Relaxed structures: Cmcm Y3Ge4(001) on P-4m2 InGaSb2(100) [zincblende (110)]

4 cells of Y3Ge4(001) on 3 of InGaSb2(100), with [100] along [011]; the film is strained by +3.0% and −4.4% in the plane and +0.8% along its normal. The learned potential PET-MAD placed the film on the substrate, for up to three pairs of terminations. DFT then relaxed up to 6 Å on each side of the interface, with the rest of the substrate held and the rest of the film rigid, and the same atoms of each slab alone.

The interface (15 Ga, 32 Ge, 15 In, 30 Sb and 24 Y atoms), relaxed in r2SCAN+rVV10:
116
Lattice="4.4447 6.3882 0 -8.8893 6.3882 0 0 0 50.4" pbc="T T F"
Sb -0.003 1.559 7.593
Sb -4.447 7.947 7.593
Sb -0.003 7.947 7.593
Ga -2.225 2.757 8.454
Ga -6.67 9.146 8.454
Ga -2.225 9.146 8.454
In 0.003 0.08 10.026
In -4.442 6.468 10.026
In 0.003 6.468 10.026
Sb -2.223 4.736 10.187
Sb 2.222 4.736 10.187
Sb -2.223 11.124 10.187
Sb 0 1.708 12.354
Ga -2.222 3.194 12.354
Ga 2.222 3.194 12.354
Sb -4.445 8.096 12.354
Sb 0 8.096 12.354
Ga -2.222 9.582 12.354
In 0 0 14.576
Sb -2.222 4.681 14.576
Sb 2.222 4.681 14.576
In -4.445 6.388 14.576
In 0 6.388 14.576
Sb -2.222 11.069 14.576
Sb 0 1.708 16.799
Ga -2.222 3.194 16.799
Ga 2.222 3.194 16.799
Sb -4.445 8.096 16.799
Sb 0 8.096 16.799
Ga -2.222 9.582 16.799
In 0 0 19.021
Sb -2.222 4.681 19.021
Sb 2.222 4.681 19.021
In -4.445 6.388 19.021
In 0 6.388 19.021
Sb -2.222 11.069 19.021
Sb 0 1.708 21.244
Ga -2.222 3.194 21.244
Ga 2.222 3.194 21.244
Sb -4.445 8.096 21.244
Sb 0 8.096 21.244
Ga -2.222 9.582 21.244
Sb 2.244 4.799 23.392
In -4.428 6.346 23.429
Sb -2.209 11.056 23.433
In -8.822 6.449 23.501
In -0.076 6.353 23.464
Sb -2.261 4.581 23.562
Ga -6.574 9.683 25.546
Sb -4.437 8.143 25.578
Ga -2.149 9.537 25.602
Sb 0.05 1.881 25.654
Sb -0.083 7.858 25.823
Ga -2.377 3.092 25.861
In -8.474 6.533 27.792
Sb -2.089 10.912 27.829
Sb 2.529 4.735 27.925
In -4.868 7.166 28.159
In -0.005 6.534 28.405
Sb -2.274 3.328 28.644
Y 0.505 3.63 30.1
Ge -1.932 5.601 30.084
Y -2.746 8.496 30.133
Y 2.725 6.913 30.213
Ge 0.2 8.617 30.194
Ge -5.302 10.227 30.248
Y -4.903 5.111 30.298
Ge -7.594 7.094 30.306
Ge 2.097 4.906 32.224
Ge -0.115 1.744 32.287
Y -2.496 3.463 32.343
Ge -3.473 6.55 32.342
Y -0.275 6.629 32.326
Y -5.865 8.221 32.297
Ge -1.275 9.705 32.374
Y -3.637 11.455 32.355
Ge -2.089 5.543 34.34
Ge -7.647 7.127 34.349
Ge 0.137 8.718 34.35
Ge -5.439 10.304 34.317
Y 0.489 3.684 34.498
Y -5.077 5.281 34.501
Y 2.7 6.865 34.496
Y -2.862 8.468 34.509
Ge -2.171 3.183 35.883
Ge 0.051 6.377 35.883
Ge -5.505 7.974 35.883
Ge -3.282 11.168 35.883
Y -2.547 5.865 37.272
Y -8.103 7.462 37.272
Y -0.325 9.059 37.272
Y -5.88 10.656 37.272
Ge 0.027 4.004 37.438
Ge -5.529 5.601 37.438
Ge 2.25 7.198 37.438
Ge -3.306 8.795 37.438
Y -1.766 2.892 39.416
Y 0.456 6.086 39.416
Y -5.099 7.683 39.416
Y -2.877 10.877 39.416
Ge 1.425 3.001 39.494
Ge -4.13 4.598 39.494
Ge 3.648 6.195 39.494
Ge -1.908 7.792 39.494
Ge 0.057 3.986 41.466
Ge -5.498 5.583 41.466
Ge 2.28 7.181 41.466
Ge -3.276 8.777 41.466
Y -2.478 5.812 41.674
Y -8.034 7.409 41.674
Y -0.256 9.006 41.674
Y -5.812 10.603 41.674
Ge -1.73 2.866 42.772
Ge 0.492 6.06 42.772
Ge -5.064 7.657 42.772
Ge -2.841 10.851 42.772

The strained slab of Cmcm Y3Ge4(001) alone (32 Ge and 24 Y atoms), relaxed in r2SCAN+rVV10:
56
Lattice="4.4447 6.3882 0 -8.8893 6.3882 0 0 0 25.6" pbc="T T F"
Y 0.47 3.671 6.517
Y -5.085 5.268 6.517
Ge -2.163 5.59 6.533
Y 2.693 6.865 6.517
Ge -7.72 7.188 6.533
Y -2.863 8.462 6.518
Ge 0.059 8.784 6.533
Ge -5.497 10.382 6.533
Ge -0.132 1.72 8.565
Y -2.545 3.471 8.61
Ge 2.09 4.914 8.565
Ge -3.465 6.511 8.565
Y -0.323 6.665 8.61
Y -5.878 8.262 8.61
Ge -1.243 9.706 8.565
Y -3.656 11.456 8.61
Ge -2.071 5.511 10.653
Ge -7.627 7.108 10.653
Ge 0.151 8.705 10.653
Ge -5.405 10.302 10.653
Y 0.506 3.656 10.808
Y -5.05 5.253 10.808
Y 2.728 6.85 10.808
Y -2.828 8.447 10.808
Ge -2.135 3.151 12.188
Ge 0.087 6.346 12.188
Ge -5.469 7.942 12.188
Ge -3.246 11.137 12.188
Y -2.511 5.834 13.577
Y -8.067 7.431 13.577
Y -0.289 9.028 13.577
Y -5.845 10.625 13.577
Ge 0.063 3.973 13.743
Ge -5.493 5.57 13.743
Ge 2.285 7.167 13.743
Ge -3.27 8.764 13.743
Y -1.73 2.861 15.722
Y 0.492 6.055 15.722
Y -5.064 7.652 15.722
Y -2.841 10.846 15.722
Ge 1.461 2.969 15.799
Ge -4.095 4.566 15.799
Ge 3.684 6.164 15.799
Ge -1.872 7.761 15.799
Ge 0.093 3.955 17.772
Ge -5.463 5.552 17.772
Ge 2.316 7.149 17.772
Ge -3.24 8.746 17.772
Y -2.442 5.781 17.98
Y -7.998 7.378 17.98
Y -0.22 8.975 17.98
Y -5.776 10.572 17.98
Ge -1.694 2.835 19.078
Ge 0.528 6.029 19.078
Ge -5.028 7.626 19.078
Ge -2.806 10.82 19.078

The interface (15 Ga, 32 Ge, 15 In, 30 Sb and 24 Y atoms), relaxed in r2SCAN+rVV10:
116
Lattice="4.4447 6.3882 0 -8.8893 6.3882 0 0 0 50.4" pbc="T T F"
Sb -2.229 4.46 7.664
Sb 2.215 4.46 7.664
Sb -2.229 10.848 7.664
In -4.452 5.939 8.414
In -0.007 5.939 8.414
In -4.452 12.327 8.414
Ga -2.217 3.246 10.046
Ga 2.228 3.246 10.046
Ga -2.217 9.634 10.046
Sb 0.003 1.752 10.106
Sb -4.441 8.14 10.106
Sb 0.003 8.14 10.106
In 0 0 12.323
Sb -2.222 4.681 12.323
Sb 2.222 4.681 12.323
In -4.445 6.388 12.323
In 0 6.388 12.323
Sb -2.222 11.069 12.323
Sb 0 1.708 14.546
Ga -2.222 3.194 14.546
Ga 2.222 3.194 14.546
Sb -4.445 8.096 14.546
Sb 0 8.096 14.546
Ga -2.222 9.582 14.546
In 0 0 16.768
Sb -2.222 4.681 16.768
Sb 2.222 4.681 16.768
In -4.445 6.388 16.768
In 0 6.388 16.768
Sb -2.222 11.069 16.768
Sb 0 1.708 18.99
Ga -2.222 3.194 18.99
Ga 2.222 3.194 18.99
Sb -4.445 8.096 18.99
Sb 0 8.096 18.99
Ga -2.222 9.582 18.99
In 0 0 21.213
Sb -2.222 4.681 21.213
Sb 2.222 4.681 21.213
In -4.445 6.388 21.213
In 0 6.388 21.213
Sb -2.222 11.069 21.213
Sb -0.021 1.733 23.443
Ga -2.221 3.237 23.445
Sb -4.5 8.099 23.403
Ga -2.24 9.497 23.352
Ga 2.191 3.239 23.465
Sb 0.024 8.087 23.483
In -4.447 6.272 25.507
Sb -2.237 10.947 25.546
In -4.406 12.667 25.538
Sb -2.165 4.68 25.677
Sb 2.173 4.699 25.739
In -0.032 6.491 25.81
Sb -4.621 7.726 27.849
Sb -0.026 8.555 27.923
Ga -6.574 9.498 27.904
Sb 0.164 1.365 27.992
Ga -2.649 9.9 27.964
Ga -2.155 3.595 28.186
Y -5.12 4.936 29.918
Y 2.537 6.56 30.051
Y 0.212 3.408 30.214
Ge -2.204 5.123 30.202
Ge -7.723 6.702 30.219
Y -2.828 8.005 30.2
Ge -5.653 10.012 30.24
Ge 0.118 8.2 30.511
Ge -0.287 1.378 32.183
Ge 1.916 4.635 32.221
Ge -1.37 9.47 32.213
Y -3.844 11.087 32.21
Ge -3.666 6.17 32.258
Y -6.036 7.93 32.269
Y -2.651 3.126 32.383
Y -0.509 6.218 32.386
Ge -7.807 6.745 34.263
Ge -0.052 8.38 34.303
Ge -5.571 9.967 34.288
Ge -2.284 5.175 34.372
Y 0.345 3.3 34.467
Y -5.242 4.941 34.473
Y 2.565 6.511 34.466
Y -3.018 8.131 34.452
Ge -2.33 2.83 35.846
Ge -0.107 6.024 35.846
Ge -5.663 7.621 35.846
Ge -3.441 10.816 35.846
Y -2.706 5.513 37.234
Y -8.262 7.11 37.234
Y -0.483 8.707 37.234
Y -6.039 10.304 37.234
Ge -0.132 3.651 37.4
Ge -5.687 5.248 37.4
Ge 2.091 6.846 37.4
Ge -3.465 8.443 37.4
Y -1.925 2.54 39.379
Y 0.297 5.734 39.379
Y -5.258 7.331 39.379
Y -3.036 10.525 39.379
Ge 1.267 2.648 39.457
Ge -4.289 4.245 39.457
Ge 3.489 5.842 39.457
Ge -2.067 7.439 39.457
Ge -0.101 3.634 41.429
Ge -5.657 5.231 41.429
Ge 2.121 6.828 41.429
Ge -3.435 8.425 41.429
Y -2.637 5.46 41.637
Y -8.193 7.056 41.637
Y -0.415 8.654 41.637
Y -5.971 10.251 41.637
Ge -1.889 2.514 42.735
Ge 0.333 5.708 42.735
Ge -5.222 7.305 42.735
Ge -3 10.499 42.735

The interface (15 Ga, 32 Ge, 15 In, 30 Sb and 24 Y atoms), relaxed in r2SCAN+rVV10:
116
Lattice="4.4447 6.3882 0 -8.8893 6.3882 0 0 0 48" pbc="T T F"
Sb -2.229 4.46 6.728
Sb 2.215 4.46 6.728
Sb -2.229 10.848 6.728
In -4.452 5.939 7.479
In -0.007 5.939 7.479
In -4.452 12.327 7.479
Ga -2.217 3.246 9.111
Ga 2.228 3.246 9.111
Ga -2.217 9.634 9.111
Sb 0.003 1.752 9.171
Sb -4.441 8.14 9.171
Sb 0.003 8.14 9.171
In 0 0 11.388
Sb -2.222 4.681 11.388
Sb 2.222 4.681 11.388
In -4.445 6.388 11.388
In 0 6.388 11.388
Sb -2.222 11.069 11.388
Sb 0 1.708 13.61
Ga -2.222 3.194 13.61
Ga 2.222 3.194 13.61
Sb -4.445 8.096 13.61
Sb 0 8.096 13.61
Ga -2.222 9.582 13.61
In 0 0 15.833
Sb -2.222 4.681 15.833
Sb 2.222 4.681 15.833
In -4.445 6.388 15.833
In 0 6.388 15.833
Sb -2.222 11.069 15.833
Sb 0 1.708 18.055
Ga -2.222 3.194 18.055
Ga 2.222 3.194 18.055
Sb -4.445 8.096 18.055
Sb 0 8.096 18.055
Ga -2.222 9.582 18.055
In 0 0 20.277
Sb -2.222 4.681 20.277
Sb 2.222 4.681 20.277
In -4.445 6.388 20.277
In 0 6.388 20.277
Sb -2.222 11.069 20.277
Sb -0.086 1.746 22.518
Sb -4.401 8.143 22.458
Sb -0.005 8.079 22.486
Ga -6.684 9.511 22.478
Ga -2.175 9.603 22.46
Ga -2.306 3.306 22.592
Sb -6.594 4.846 24.548
In -0.145 6.189 24.556
In -4.235 6.38 24.603
Sb 2.163 4.592 24.701
In 4.352 6.356 24.684
Sb -2.264 4.436 25.039
Ga -1.804 9.626 26.617
Sb 0.122 7.852 26.746
Sb -4.363 8.52 26.696
Ga 2.189 3.808 27.278
Sb 0.04 0.555 27.492
Ga -3.2 5.118 28.182
Ge 0.44 2.842 28.77
Ge -5.452 4.324 28.762
Ge 2.529 5.74 28.831
Ge -3.129 7.49 28.926
Y -2.511 2.357 28.989
Y -0.464 5.711 28.988
Y -6.047 7.204 29.099
Y -3.816 10.458 29.11
Ge -0.897 8.432 30.138
Ge -6.163 9.686 30.672
Ge -8.234 6.426 30.93
Ge -2.556 4.736 31
Y 0.057 2.857 31.842
Y -5.459 4.447 31.817
Y -3.215 7.611 31.825
Y 2.336 6.012 31.87
Ge -2.991 2.46 31.977
Ge -0.594 5.903 32.015
Ge -6.191 7.401 32.074
Ge -4.032 10.527 32.089
Ge -1.574 1.651 34.081
Y -2.516 4.694 34.08
Ge 0.649 4.845 34.081
Y -8.072 6.291 34.08
Ge -4.907 6.442 34.081
Y -0.293 7.888 34.08
Y -5.849 9.485 34.08
Ge -2.685 9.637 34.081
Ge -2.943 2.604 36.11
Ge -0.721 5.799 36.11
Ge -6.277 7.396 36.11
Ge -4.054 10.59 36.11
Y 0.039 2.867 36.278
Y -5.517 4.465 36.278
Y 2.261 6.062 36.278
Y -3.295 7.659 36.278
Ge -2.903 4.983 37.651
Ge -8.459 6.58 37.651
Ge -0.681 8.177 37.651
Ge -6.237 9.774 37.651
Y -2.558 2.346 39.051
Y -0.336 5.54 39.051
Y -5.892 7.138 39.051
Y -3.669 10.332 39.051
Ge 0.427 2.599 39.214
Ge -5.128 4.196 39.214
Ge 2.65 5.793 39.214
Ge -2.906 7.39 39.214
Y -0.037 0.545 41.221
Y 2.186 3.739 41.221
Y -3.37 5.336 41.221
Y -1.148 8.53 41.221
Ge -0.807 3.48 41.298
Ge -6.362 5.077 41.298
Ge 1.416 6.674 41.298
Ge -4.14 8.271 41.298

The strained slab of Cmcm Y3Ge4(001) alone (32 Ge and 24 Y atoms), relaxed in r2SCAN+rVV10:
56
Lattice="4.4447 6.3882 0 -8.8893 6.3882 0 0 0 25.92" pbc="T T F"
Ge 0.12 2.818 6.609
Ge -5.435 4.415 6.609
Ge 2.342 6.013 6.609
Ge -3.213 7.609 6.609
Y -2.74 2.475 7.237
Y -0.517 5.669 7.237
Y -6.073 7.266 7.237
Y -3.851 10.46 7.237
Ge -0.11 0.597 7.759
Ge 2.112 3.791 7.759
Ge -3.444 5.388 7.759
Ge -1.221 8.581 7.759
Y 0.054 2.861 9.819
Y -5.502 4.458 9.819
Y 2.276 6.055 9.819
Y -3.28 7.652 9.819
Ge -2.899 2.562 10.116
Ge -0.677 5.756 10.116
Ge -6.233 7.353 10.116
Ge -4.011 10.547 10.116
Ge -1.567 1.63 12.046
Y -2.509 4.673 12.045
Ge 0.656 4.824 12.046
Y -8.065 6.27 12.045
Ge -4.9 6.421 12.046
Y -0.286 7.867 12.045
Y -5.842 9.464 12.045
Ge -2.678 9.615 12.046
Ge -2.936 2.583 14.076
Ge -0.714 5.777 14.076
Ge -6.27 7.374 14.076
Ge -4.047 10.569 14.076
Y 0.046 2.846 14.244
Y -5.51 4.443 14.244
Y 2.268 6.04 14.244
Y -3.288 7.637 14.244
Ge -2.896 4.962 15.617
Ge -8.452 6.559 15.617
Ge -0.674 8.156 15.617
Ge -6.23 9.753 15.617
Y -2.551 2.325 17.017
Y -0.329 5.519 17.017
Y -5.885 7.116 17.017
Y -3.662 10.31 17.017
Ge 0.434 2.578 17.18
Ge -5.121 4.175 17.18
Ge 2.657 5.772 17.18
Ge -2.899 7.369 17.18
Y -0.03 0.524 19.187
Y 2.192 3.718 19.187
Y -3.363 5.315 19.187
Y -1.141 8.509 19.187
Ge -0.8 3.459 19.264
Ge -6.355 5.056 19.264
Ge 1.423 6.653 19.264
Ge -4.133 8.25 19.264
